Relaxed structures from a DFT study of these cases:
- tricarbonyl(trimethylenemethane)ruthenium adsorbed on a full inhibitor layer of butylphosphonic acid (bound by BuPO3H2 + OH* → PC4H10O3* + H2O; 4.5 per nm²) on hydroxylated monoclinic ZrO2(-111), with 4.5 bridging OH per nm²
- the reaction [C4H11O3P]* + Ru(tmm)(CO)3 → [C4H11O3P]Ru(tmm)(CO)2* + CO (Ru(tmm)(CO)3 = tricarbonyl(trimethylenemethane)ruthenium) at a full inhibitor layer of butylphosphonic acid (bound by BuPO3H2 + OH* → PC4H10O3* + H2O; 4.5 per nm²) on hydroxylated monoclinic ZrO2(-111), with 4.5 bridging OH per nm²
- the reaction O-H* + Ru(tmm)(CO)3 → O-Ru(CO)3(tmm·H)* (Ru(tmm)(CO)3 = tricarbonyl(trimethylenemethane)ruthenium) at a full inhibitor layer of butylphosphonic acid (bound by BuPO3H2 + OH* → PC4H10O3* + H2O; 4.5 per nm²) on hydroxylated monoclinic ZrO2(-111), with 4.5 bridging OH per nm²
- the reaction Ru(tmm)(CO)3 → Ru(tmm)(CO)2* + CO (Ru(tmm)(CO)3 = tricarbonyl(trimethylenemethane)ruthenium) at a full inhibitor layer of butylphosphonic acid (bound by BuPO3H2 + OH* → PC4H10O3* + H2O; 4.5 per nm²) on hydroxylated monoclinic ZrO2(-111), with 4.5 bridging OH per nm²
- tricarbonyl(trimethylenemethane)ruthenium adsorbed on a full inhibitor layer of butylphosphonic acid (bound by BuPO3H2 + OH* → PC4H10O3* + H2O; 4.5 per nm²), less one molecule per cell, on hydroxylated monoclinic ZrO2(-111), with 4.5 bridging OH per nm²
- the reaction [C4H11O3P]* + Ru(tmm)(CO)3 → [C4H11O3P]Ru(tmm)(CO)2* + CO (Ru(tmm)(CO)3 = tricarbonyl(trimethylenemethane)ruthenium) at a full inhibitor layer of butylphosphonic acid (bound by BuPO3H2 + OH* → PC4H10O3* + H2O; 4.5 per nm²), less one molecule per cell, on hydroxylated monoclinic ZrO2(-111), with 4.5 bridging OH per nm²
- the reaction O-H* + Ru(tmm)(CO)3 → O-Ru(CO)3(tmm·H)* (Ru(tmm)(CO)3 = tricarbonyl(trimethylenemethane)ruthenium) at a full inhibitor layer of butylphosphonic acid (bound by BuPO3H2 + OH* → PC4H10O3* + H2O; 4.5 per nm²), less one molecule per cell, on hydroxylated monoclinic ZrO2(-111), with 4.5 bridging OH per nm²
- the reaction Ru(tmm)(CO)3 → Ru(tmm)(CO)2* + CO (Ru(tmm)(CO)3 = tricarbonyl(trimethylenemethane)ruthenium) at a full inhibitor layer of butylphosphonic acid (bound by BuPO3H2 + OH* → PC4H10O3* + H2O; 4.5 per nm²), less one molecule per cell, on hydroxylated monoclinic ZrO2(-111), with 4.5 bridging OH per nm²

They can include metastable forms and reference structures, such as a clean host or a free molecule. Learned potentials proposed many of the starting structures, and made any amorphous part.

A slab (C30H72O92P6RuZr36), relaxed in r2SCAN+rVV10 with the first 45 atoms held:
237
Lattice="11.9703 0 0 -4.9808 11.1149 0 0 0 35" pbc="T T F"
H 0.136 2.003 6.001
H 6.455 5.707 6.001
H 0.808 9.414 6
H 7.439 2.711 6.131
H 1.79 6.416 6.131
H -3.862 10.115 6.135
O -0.314 2.757 6.399
O 6.005 6.461 6.4
O 0.357 10.167 6.4
O 7.946 3.331 6.665
O 2.297 7.037 6.664
O -3.355 10.739 6.665
O 10.665 0.424 7.316
O 5.014 4.129 7.315
O -0.636 7.834 7.316
O 4.149 0.677 7.63
O 8.146 0.699 7.563
Zr 9.684 2.355 7.648
O -1.501 4.382 7.631
O 2.496 4.404 7.561
Zr 4.033 6.059 7.648
O -3.155 8.109 7.562
O 4.819 8.087 7.63
Zr -1.617 9.764 7.648
Zr 3.741 2.632 8.046
Zr -1.91 6.337 8.046
Zr 4.411 10.042 8.046
Zr 6.226 0.108 8.101
Zr 0.575 3.813 8.1
Zr 6.894 7.518 8.101
O 1.751 2.014 8.175
O 8.07 5.719 8.178
O 2.42 9.424 8.178
Zr 0.501 0.4 8.405
Zr 6.821 4.106 8.405
Zr 1.17 7.811 8.405
O 5.89 2.14 8.743
O 0.24 5.845 8.743
O 6.559 9.55 8.743
O -0.659 2.231 9.026
O 5.661 5.936 9.027
O 0.01 9.641 9.027
O 8.57 3.07 9.241
O 2.919 6.775 9.241
O -2.731 10.48 9.241
O 3.806 3.035 9.984
O -1.846 6.72 9.986
O 4.465 10.436 9.977
O 6.672 0.194 10.316
O 1.029 3.91 10.319
O 7.35 7.597 10.317
O 0.237 0.309 10.536
O 6.568 4.023 10.545
O 0.909 7.721 10.536
Zr 5.551 2.049 10.885
Zr -0.108 5.751 10.885
Zr 6.21 9.451 10.864
O 4.916 7.865 11.02
O 4.248 0.471 11.055
Zr -0.26 2.336 11.138
O -1.405 4.161 11.057
Zr 6.064 6.043 11.143
Zr 0.392 9.747 11.143
Zr 2.977 7.255 11.243
Zr -2.682 10.959 11.241
Zr 8.617 3.528 11.265
O 9.763 1.722 11.432
O 4.106 5.461 11.433
O -1.551 9.153 11.422
Zr 8.43 0.163 11.584
Zr 2.804 3.87 11.587
Zr -2.843 7.559 11.592
O 1.817 1.873 11.811
O 2.43 9.278 11.847
O 8.129 5.571 11.865
O 7.304 1.985 12.109
O 1.683 5.705 12.105
O -3.98 9.395 12.07
O 5.117 10.229 12.436
O 4.537 2.967 12.457
O -1.118 6.61 12.467
O -0.135 2.835 13.169
O 6.152 6.499 13.187
O 0.426 10.16 13.216
O 8.906 3.65 13.429
O 2.661 0 13.456
O 3.355 7.461 13.488
O 8.094 0.013 13.691
O 2.474 3.734 13.727
O -3.194 7.51 13.697
O 0.155 0.179 13.82
Zr 1.507 1.748 13.94
Zr 7.89 5.448 13.987
Zr 2.143 9.174 13.953
O 0.885 7.588 14.11
O 6.533 3.903 14.299
Zr 2.037 5.776 14.308
Zr -3.664 9.515 14.259
O 5.653 1.471 14.447
Zr 7.642 2.051 14.444
Zr 5.229 10.826 14.405
Zr 4.575 3.356 14.479
Zr -1.107 7.095 14.516
Zr -1.328 3.637 14.624
O 6.4 8.927 14.649
O 9.756 1.674 14.726
O 0.184 5.085 14.654
Zr 5.065 7.273 14.703
Zr -0.659 10.968 14.767
O 4.098 5.39 14.866
O -2.309 5.48 14.988
O -1.628 9.105 14.973
O 3.239 1.731 15.207
O 3.91 9.165 15.306
O 6.997 6.373 15.719
O 0.548 1.871 15.825
O 1.225 9.847 15.773
H 2.978 1.988 16.235
O -3.608 10.625 16.158
O 7.475 0.846 16.253
O 8.248 3.392 16.272
H 3.91 9.185 16.274
O 1.988 6.455 16.377
O 10.89 0.016 16.504
O -0.519 6.968 16.567
P 0.355 0.567 16.657
O -1.284 3.498 16.743
O 4.949 3.47 16.821
P 1.437 11.021 16.787
O 4.965 0.403 16.916
O 5.134 7.284 16.917
P 0.722 6.401 17.239
P 6.478 6.602 17.154
H 9.735 1.08 17.323
P 9.303 3.196 17.346
H -0.158 4.36 17.302
O 2.737 2.466 17.442
H 5.885 4.512 17.37
H 8.603 7.503 17.679
O 0.525 4.935 17.751
O 9.335 1.745 17.941
O 6.379 5.246 17.899
H 3.02 8.7 17.944
P 3.987 3.107 17.965
H 7.302 8.626 17.996
C 7.611 7.585 18.139
H 4.083 10.106 18.09
H 3.25 5.277 18.341
C 0.629 0.945 18.398
H 4.849 1.251 18.386
C 1.988 10.548 18.416
H 0.616 2.035 18.473
H 9.47 5.226 18.451
H 1 8.345 18.493
C 3.194 9.622 18.513
H 1.662 0.655 18.605
C 9.168 4.231 18.797
C 0.89 7.301 18.771
H 7.2 0.388 18.899
H -1.235 7.279 18.941
O 4.741 2.061 18.958
C 3.591 4.484 19.016
H 1.133 10.137 18.957
H 8.122 4.309 19.088
H 10.662 0.76 19.332
H 1.791 6.989 19.305
H 6.561 10.375 19.254
C 11.658 0.331 19.429
H 4.505 4.839 19.488
H 5.41 8.447 19.545
H 1.545 4.2 19.615
C -0.38 7.118 19.606
H 4.154 7.23 19.616
C 7.661 7.199 19.633
H -0.873 3.84 19.716
H 7.622 2.426 19.778
H 8.435 6.447 19.778
H -0.429 6.077 19.931
H 6.728 6.721 19.94
C 10.036 3.756 19.976
C 3.47 9.251 19.966
H 9.85 2.694 20.143
C 2.534 4.11 20.065
C 4.508 8.155 20.079
H -3.135 8.9 20.23
H 6.246 4.42 20.329
H 2.645 3.059 20.351
H 2.537 8.94 20.442
H -0.202 9.061 20.509
H 7.125 9.092 20.468
H 3.799 10.145 20.507
C 7.934 8.372 20.557
C 0.207 0.596 20.84
C 7.477 2.086 20.794
C -0.517 8.056 20.804
H 0.416 1.668 20.936
H 1.171 0.094 20.979
H -1.575 8.142 21.043
H 8.104 1.262 21.112
H 2.557 6.024 21.053
H 4.773 7.943 21.117
Ru 5.339 1.835 21.269
C 6.086 4.003 21.317
C 9.748 4.508 21.279
H 8.684 4.749 21.332
C 2.625 4.965 21.32
H -1.705 5.47 21.28
C 5.736 0.066 21.658
H 10.259 0.712 21.838
C 6.968 2.989 21.771
H 3.608 4.827 21.775
C 11.206 0.175 21.934
H 0.557 4.755 21.864
H 1.275 7.528 21.943
H 6.002 10.22 21.889
H 5.626 4.654 22.049
C 8.04 7.949 22.016
C 0.195 7.614 22.071
O 1.267 10.268 22.145
C 3.684 1.738 22.179
H -3.147 7.204 22.17
C 1.538 4.608 22.315
H -0.832 3.296 22.441
H -0.184 6.645 22.394
H 7.099 7.504 22.353
C 10.133 3.708 22.519
H 1.609 3.563 22.617
H 9.45 2.871 22.664
H -3.715 8.803 22.662
H 11.609 0.391 22.925
O 2.8 1.547 22.895
H 0.021 8.322 22.88
C 6.526 2.337 22.981
H 1.584 5.223 23.215
H 7.113 1.514 23.375
H -1.874 4.328 23.418
H 6.009 2.932 23.724

A slab (C31H72O93P6RuZr36), relaxed in r2SCAN+rVV10 with the first 45 atoms held:
239
Lattice="11.9703 0 0 -4.9808 11.1149 0 0 0 35" pbc="T T F"
H 0.136 2.003 6.001
H 6.455 5.707 6.001
H 0.808 9.414 6
H 7.439 2.711 6.131
H 1.79 6.416 6.131
H -3.862 10.115 6.135
O -0.314 2.757 6.399
O 6.005 6.461 6.4
O 0.357 10.167 6.4
O 7.946 3.331 6.665
O 2.297 7.037 6.664
O -3.355 10.739 6.665
O 10.665 0.424 7.316
O 5.014 4.129 7.315
O -0.636 7.834 7.316
O 4.149 0.677 7.63
O 8.146 0.699 7.563
Zr 9.684 2.355 7.648
O -1.501 4.382 7.631
O 2.496 4.404 7.561
Zr 4.033 6.059 7.648
O -3.155 8.109 7.562
O 4.819 8.087 7.63
Zr -1.617 9.764 7.648
Zr 3.741 2.632 8.046
Zr -1.91 6.337 8.046
Zr 4.411 10.042 8.046
Zr 6.226 0.108 8.101
Zr 0.575 3.813 8.1
Zr 6.894 7.518 8.101
O 1.751 2.014 8.175
O 8.07 5.719 8.178
O 2.42 9.424 8.178
Zr 0.501 0.4 8.405
Zr 6.821 4.106 8.405
Zr 1.17 7.811 8.405
O 5.89 2.14 8.743
O 0.24 5.845 8.743
O 6.559 9.55 8.743
O -0.659 2.231 9.026
O 5.661 5.936 9.027
O 0.01 9.641 9.027
O 8.57 3.07 9.241
O 2.919 6.775 9.241
O -2.731 10.48 9.241
O 3.808 3.036 9.983
O -1.844 6.724 9.987
O 4.464 10.434 9.977
O 6.673 0.195 10.319
O 1.028 3.913 10.319
O 7.351 7.598 10.318
O 0.236 0.308 10.535
O 6.569 4.022 10.548
O 0.91 7.722 10.536
Zr 5.55 2.049 10.884
Zr -0.109 5.753 10.886
Zr 6.211 9.45 10.866
O -1.407 4.163 11.044
O 4.916 7.863 11.017
O 4.249 0.471 11.051
Zr -0.264 2.338 11.137
Zr 6.066 6.044 11.146
Zr 0.392 9.747 11.142
Zr 2.978 7.255 11.244
Zr -2.683 10.961 11.237
Zr 8.621 3.532 11.263
O 9.76 1.721 11.43
O 4.107 5.46 11.436
O -1.55 9.155 11.422
Zr 8.433 0.156 11.585
Zr 2.802 3.873 11.583
Zr -2.839 7.56 11.596
O 1.812 1.878 11.803
O 8.133 5.574 11.866
O 2.427 9.274 11.853
O 7.305 1.985 12.116
O 1.682 5.71 12.105
O -3.975 9.394 12.071
O 5.111 10.22 12.434
O 4.529 2.956 12.456
O -1.112 6.613 12.474
O -0.147 2.841 13.163
O 6.155 6.505 13.186
O 0.428 10.158 13.22
O 2.664 0.012 13.445
O 8.919 3.653 13.424
O 3.355 7.463 13.493
O 8.084 0.008 13.697
O 2.475 3.739 13.718
O -3.186 7.51 13.703
O 0.152 0.181 13.793
Zr 1.497 1.754 13.928
Zr 7.9 5.449 13.988
Zr 2.144 9.172 13.96
O 0.883 7.589 14.131
O 6.525 3.913 14.255
Zr 2.034 5.771 14.31
Zr -3.666 9.525 14.257
Zr 7.641 2.065 14.396
Zr 5.227 10.828 14.41
O 5.659 1.475 14.455
Zr 4.575 3.365 14.475
Zr -1.108 7.089 14.528
O 6.409 8.922 14.636
O 9.729 1.672 14.718
Zr -1.322 3.615 14.658
O 0.184 5.074 14.663
Zr 5.071 7.275 14.705
Zr -0.674 10.973 14.751
O 4.101 5.39 14.871
O -2.299 5.47 14.994
O -1.627 9.111 14.976
O 3.227 1.751 15.21
O 3.913 9.159 15.316
O 7.01 6.395 15.709
O 0.489 1.925 15.772
O 1.228 9.853 15.795
O -3.562 10.721 16.118
H 2.987 1.99 16.217
O 8.22 3.438 16.213
O 7.465 0.846 16.292
H 3.93 9.199 16.282
O 1.97 6.416 16.375
O 5.942 11.08 16.43
P 0.328 0.606 16.607
O -0.538 6.938 16.597
O -1.332 3.456 16.794
O 4.964 3.455 16.823
P 1.378 11.033 16.8
O 4.918 0.431 16.87
O 5.143 7.269 16.931
P 6.49 6.587 17.15
H 8.503 1.278 17.322
P 9.219 3.25 17.348
H -0.178 4.338 17.348
H 5.907 4.479 17.329
P 0.712 6.37 17.25
O 2.744 2.504 17.486
O 0.515 4.91 17.782
H 8.627 7.354 17.818
O 6.415 5.211 17.853
O 9.05 1.823 17.97
P 3.994 3.155 17.982
H 7.393 8.585 18.001
H 3.071 8.851 18.076
H 4.019 10.342 18.129
H 3.281 5.349 18.242
C 7.609 7.527 18.182
C 0.555 1.039 18.333
O -1.778 9.309 18.297
H 0.399 2.119 18.386
H 9.393 5.32 18.456
H 0.832 8.334 18.473
C 1.889 10.618 18.453
H 1.613 0.899 18.553
H 4.741 1.284 18.601
C 3.174 9.815 18.589
C 9.126 4.308 18.774
C 0.973 7.292 18.755
C -1.593 10.268 18.858
H 6.985 0.474 18.952
O 4.736 2.158 19.048
C 3.681 4.619 18.954
H 1.064 10.123 18.971
H 8.091 4.325 19.11
H 2.011 7.178 19.076
H 10.623 0.605 19.25
H 6.742 10.36 19.223
H 4.649 5.003 19.271
C 11.672 0.327 19.371
H -1.015 6.887 19.49
H -0.874 3.934 19.605
C 7.472 7.154 19.669
H 4.325 7.623 19.724
H 7.892 6.164 19.829
C 10.048 3.811 19.897
H 1.739 4.305 19.853
C 0.01 6.91 19.88
H 6.417 7.062 19.93
H 5.5 8.925 19.861
H 7.651 2.496 20.094
H 9.89 2.741 20.052
C 3.463 9.566 20.061
C 2.779 4.404 20.173
H 0.235 5.894 20.212
C 4.56 8.548 20.259
H 7.828 9.147 20.427
H -2.748 8.097 20.491
H 2.546 9.232 20.55
H 3.731 10.513 20.538
H 6.157 4.463 20.592
C 8.138 8.12 20.639
H 3.048 3.46 20.65
H -0.283 8.853 20.741
C 0.203 0.693 20.766
H 0.281 1.784 20.833
H 2.431 6.426 20.849
H 1.228 0.321 20.885
C 0.116 7.881 21.047
C 7.441 2.144 21.096
H -1.883 5.587 21.103
C 9.785 4.545 21.205
C 2.938 5.526 21.2
H 3.994 5.798 21.265
H 1.173 8.056 21.257
H 4.706 8.305 21.313
H 8.71 4.558 21.398
H 8.059 1.329 21.452
Ru 5.265 1.856 21.461
C 5.975 4.027 21.568
H 10.289 0.578 21.827
C 5.559 0.073 21.9
C 11.304 0.179 21.902
H 6.25 10.204 21.892
C 6.858 3.026 22.048
C 7.801 7.772 22.083
C 3.542 1.832 22.242
H -0.403 3.792 22.188
H -1.626 7.34 22.246
H 5.452 4.642 22.288
H 8.121 6.756 22.329
C -0.546 7.436 22.343
H 6.723 7.821 22.252
C -1.474 3.897 22.381
O 0.961 10.253 22.461
H 10.101 2.895 22.566
H 1.417 4.767 22.553
C 2.432 5.166 22.588
H -0.155 6.469 22.664
H -3.69 8.457 22.785
H 11.708 0.479 22.871
O 2.576 1.748 22.864
H 3.06 4.401 23.047
H -0.348 8.158 23.135
C 6.362 2.352 23.226
H 2.424 6.037 23.245
H -1.594 4.479 23.297
H 6.938 1.532 23.64
H 5.799 2.931 23.949

A slab (C27H63O91P5RuZr36), relaxed in r2SCAN+rVV10 with the first 45 atoms held:
223
Lattice="11.9703 0 0 -4.9808 11.1149 0 0 0 32.5" pbc="T T F"
H 0.136 2.003 6.001
H 6.455 5.707 6.001
H 0.808 9.414 6
H 7.439 2.711 6.131
H 1.79 6.416 6.131
H -3.862 10.115 6.135
O -0.314 2.757 6.399
O 6.005 6.461 6.4
O 0.357 10.167 6.4
O 7.946 3.331 6.665
O 2.297 7.037 6.664
O -3.355 10.739 6.665
O 10.665 0.424 7.316
O 5.014 4.129 7.315
O -0.636 7.834 7.316
O 4.149 0.677 7.63
O 8.146 0.699 7.563
Zr 9.684 2.355 7.648
O -1.501 4.382 7.631
O 2.496 4.404 7.561
Zr 4.033 6.059 7.648
O -3.155 8.109 7.562
O 4.819 8.087 7.63
Zr -1.617 9.764 7.648
Zr 3.741 2.632 8.046
Zr -1.91 6.337 8.046
Zr 4.411 10.042 8.046
Zr 6.226 0.108 8.101
Zr 0.575 3.813 8.1
Zr 6.894 7.518 8.101
O 1.751 2.014 8.175
O 8.07 5.719 8.178
O 2.42 9.424 8.178
Zr 0.501 0.4 8.405
Zr 6.821 4.106 8.405
Zr 1.17 7.811 8.405
O 5.89 2.14 8.743
O 0.24 5.845 8.743
O 6.559 9.55 8.743
O -0.659 2.231 9.026
O 5.661 5.936 9.027
O 0.01 9.641 9.027
O 8.57 3.07 9.241
O 2.919 6.775 9.241
O -2.731 10.48 9.241
O 3.813 3.041 9.989
O -1.845 6.726 9.987
O 4.468 10.44 9.977
O 6.686 0.2 10.316
O 1.026 3.903 10.317
O 7.351 7.6 10.318
O 0.236 0.312 10.537
O 6.57 4.028 10.549
O 0.913 7.721 10.538
Zr 5.542 2.048 10.879
Zr -0.106 5.749 10.883
Zr 6.214 9.451 10.866
O 4.245 0.471 10.993
O -1.409 4.167 11.038
O 4.909 7.869 11.019
Zr -0.273 2.339 11.146
Zr 0.407 9.744 11.122
Zr 6.06 6.055 11.163
Zr -2.674 10.961 11.235
Zr 8.62 3.552 11.255
Zr 2.971 7.252 11.261
O 9.746 1.737 11.438
O 4.11 5.443 11.447
O -1.534 9.152 11.427
Zr 8.437 0.15 11.581
Zr 2.802 3.864 11.588
Zr -2.836 7.564 11.593
O 1.804 1.882 11.806
O 8.127 5.581 11.875
O 2.447 9.275 11.866
O 7.302 2.007 12.113
O 1.665 5.685 12.089
O -3.973 9.39 12.068
O 5.13 10.253 12.433
O 4.535 2.888 12.497
O -1.114 6.608 12.482
O 0.477 10.288 13.14
O -0.167 2.835 13.186
O 6.152 6.561 13.189
O -2.301 11.103 13.4
O 8.947 3.69 13.456
O 3.298 7.371 13.463
O 8.069 0.066 13.696
O 2.464 3.745 13.718
O -3.176 7.51 13.708
O 0.163 0.19 13.833
Zr 1.494 1.732 13.905
Zr 7.869 5.511 13.999
Zr 2.191 9.179 14.007
O 0.891 7.59 14.146
Zr -3.622 9.538 14.243
Zr 7.687 2.08 14.292
O 6.555 3.93 14.256
Zr 2.048 5.758 14.297
Zr 5.2 10.763 14.434
Zr 4.589 3.406 14.51
Zr -1.101 7.067 14.531
Zr -1.317 3.635 14.708
O 0.124 5.108 14.678
Zr 5.022 7.39 14.72
O 6.465 8.935 14.677
Zr -0.562 10.959 14.678
O 5.783 1.471 14.752
O 9.71 1.665 14.787
O 4.123 5.386 14.865
O -1.601 9.112 14.942
O 3.256 1.736 15.11
O -2.354 5.479 15.082
O 3.948 9.188 15.079
O 1.001 9.896 15.71
O 0.533 2.009 15.824
O 6.918 6.326 15.78
H 3.27 1.555 16.121
O -3.493 10.773 16.081
H 0.622 9.133 16.172
O 1.994 6.209 16.368
O 11.005 0.021 16.471
O 7.939 2.75 16.452
P 0.433 0.652 16.602
O -0.359 7.184 16.609
O 4.813 3.28 16.739
O 10.335 3.52 16.861
O 5.026 7.338 16.896
P 6.283 6.531 17.171
H 10.01 0.805 17.336
H 6.836 1.891 17.339
H 5.493 4.468 17.326
P 0.815 6.499 17.295
O 3.811 1.04 17.368
P 9.11 2.811 17.452
H -0.358 4.653 17.557
P 4.758 2.14 17.786
O 6.001 5.173 17.867
H -0.67 9.372 17.87
O 9.465 1.38 17.966
O 6.198 1.564 18.027
O 0.334 5.176 18.017
H 7.606 8.336 17.96
H 8.351 6.765 18.248
H 1.682 8.492 18.167
C 0.694 1.06 18.324
C 7.406 7.319 18.314
H 1.768 1.225 18.442
H 0.196 2.027 18.455
H 3.315 4.576 18.509
C 1.477 7.512 18.616
H 7.93 4.427 18.749
H 2.461 7.091 18.847
C -0.859 9.506 18.934
C 8.611 3.607 18.974
H -1.849 9.959 19.015
H 2.218 3.341 19.078
H 6.17 10.815 19.074
H -1.386 7.44 19.154
C 3.15 3.858 19.318
H -0.134 10.234 19.307
C 0.174 0.06 19.355
C 4.318 2.872 19.361
H -4.149 10.3 19.388
H 8.021 2.85 19.504
H -1.84 5.054 19.484
H -1.311 3.407 19.688
H 5.218 3.387 19.713
C 6.855 7.296 19.748
C -0.783 8.185 19.685
C 9.797 4.069 19.827
H 6.064 8.047 19.846
H 6.384 6.326 19.936
C 0.631 7.645 19.882
O 2.78 10.63 19.864
H 4.13 2.044 20.053
H 0.567 6.668 20.37
H 2.211 5.367 20.508
C 2.992 4.613 20.636
H 8.748 6.816 20.628
H 1.169 8.304 20.573
C 0.104 0.709 20.733
H -0.57 1.572 20.671
H -1.235 8.293 20.676
H -3.614 8.515 20.712
H 3.92 5.158 20.848
C 7.924 7.514 20.81
C 2.206 10.986 20.783
H 1.091 1.102 20.996
C 9.456 4.124 21.31
H 8.518 4.67 21.449
H 5.658 10.422 21.545
H 1.707 3.178 21.623
H 9.265 3.104 21.666
C 2.632 3.726 21.821
H -1.265 5.813 21.834
O -1.587 10.907 21.764
C 6.614 10.878 21.821
C 4.503 0.003 21.959
H 3.411 2.992 22.036
H -0.458 4.253 21.99
H 7.333 10.074 21.984
C -1.41 4.771 22.133
C 6.275 2.231 22.243
O 6.252 3.376 22.193
C 7.381 7.299 22.216
H 7.024 6.274 22.34
Ru 6.322 0.333 22.444
H 6.539 7.965 22.421
H 2.482 4.318 22.727
H 11.46 0.285 22.772
H 2.503 8.884 22.946
H 8.145 7.483 22.974
H -1.642 4.759 23.2
H 4.013 10.814 23.241
C 1.717 9.462 23.416
C 8.175 0.234 23.705
H 0.813 8.921 23.666
H 8.428 1.173 24.181
C 2.075 10.606 24.196
C 5.955 0.285 24.648
H 0.054 10.903 24.929
H 6.159 1.224 25.147
